Relaxed structures: V9Mo

Films of V9Mo were cut with (100) or (110) faces. Each has the bulk's composition, and bare surfaces. Indices refer to the conventional cell of the ordered crystal (C2/m). On the cubic axes of the simpler crystal in which V and Mo aren't told apart, (100) is of the type {211} and (110) is of the type {321}. The in-plane lattice was held at the bulk's, and all atoms relaxed.

The (100) surface of V9Mo (C2/m), 12.2 Å film, relaxed in r2SCAN (VASP):
20
Lattice="4.261 0 0 0 5.1723 0 0 0 23.9987" pbc="T T F"
V 2.131 0.255 6.628
V 2.131 2.71 6.671
V 0 1.708 7.687
V 0 4.358 7.731
V 2.131 0.906 8.933
Mo 2.131 3.488 8.937
V 0 0.056 10.202
V 0 2.594 10.191
V 2.131 1.698 11.401
V 2.131 4.29 11.4
V 0 0.832 12.598
V 0 3.412 12.598
V 2.131 2.474 13.797
V 2.131 5.108 13.808
V 0 1.624 15.066
Mo 0 4.214 15.061
V 2.131 0.822 16.312
V 2.131 3.344 16.268
V 0 4.992 17.327
V 0 2.275 17.371

The (100) surface of V9Mo (C2/m), 12.2 Å film, relaxed in PBEsol (Quantum ESPRESSO):
20
Lattice="4.2201 0 0 0 5.1333 0 0 0 23.9987" pbc="T T F"
V 2.11 0.245 6.687
V 2.11 2.682 6.716
V 0 1.712 7.734
V 0 4.339 7.771
V 2.11 0.904 8.964
Mo 2.11 3.467 8.968
V 0 0.058 10.214
V 0 2.581 10.206
V 2.11 1.693 11.405
V 2.11 4.265 11.402
V 0 0.818 12.594
V 0 3.379 12.597
V 2.11 2.453 13.785
V 2.11 5.063 13.793
V 0 1.606 15.035
Mo 0 4.177 15.03
V 2.11 3.305 16.228
V 2.11 0.798 16.265
V 0 2.266 17.312
V 0 4.962 17.283

The (110) surface of V9Mo (C2/m), 8.0 Å film, relaxed in r2SCAN (VASP):
20
Lattice="5.1723 0.0031 0 -0.8394 6.4902 0 0 0 20.1887" pbc="T T F"
V 0.934 5.918 6.68
V 3.556 5.967 6.715
V 1.733 3.8 7.319
V 4.334 3.812 7.28
Mo 2.589 1.44 8.041
V -0.003 1.414 8.115
V 0.028 5.57 8.94
V 2.622 5.579 8.934
V 3.449 3.25 9.656
V 0.842 3.258 9.672
V 4.333 0.947 10.517
V 1.726 0.955 10.533
V 4.308 5.125 11.249
V 1.714 5.116 11.254
V 0.005 2.787 12.074
Mo 2.586 2.764 12.147
V 0.841 0.392 12.909
V 3.442 0.405 12.87
V 0.779 4.728 13.474
V 3.401 4.776 13.509

The (110) surface of V9Mo (C2/m), 8.0 Å film, relaxed in PBEsol (Quantum ESPRESSO):
20
Lattice="5.1333 0.0003 0 -0.8365 6.4226 0 0 0 20.1887" pbc="T T F"
V 0.917 5.851 6.711
V 3.515 5.893 6.735
V 1.71 3.755 7.347
V 4.289 3.765 7.307
V -0.002 1.389 8.123
Mo 2.569 1.414 8.057
V 0.022 5.507 8.949
V 2.596 5.515 8.945
V 0.838 3.218 9.678
V 3.424 3.21 9.662
V 1.71 0.947 10.527
V 4.296 0.94 10.511
V 1.701 5.066 11.244
V 4.275 5.073 11.24
Mo 2.564 2.743 12.132
V 0.002 2.769 12.065
V 3.423 0.403 12.842
V 0.845 0.393 12.882
V 0.782 4.688 13.454
V 3.38 4.729 13.478
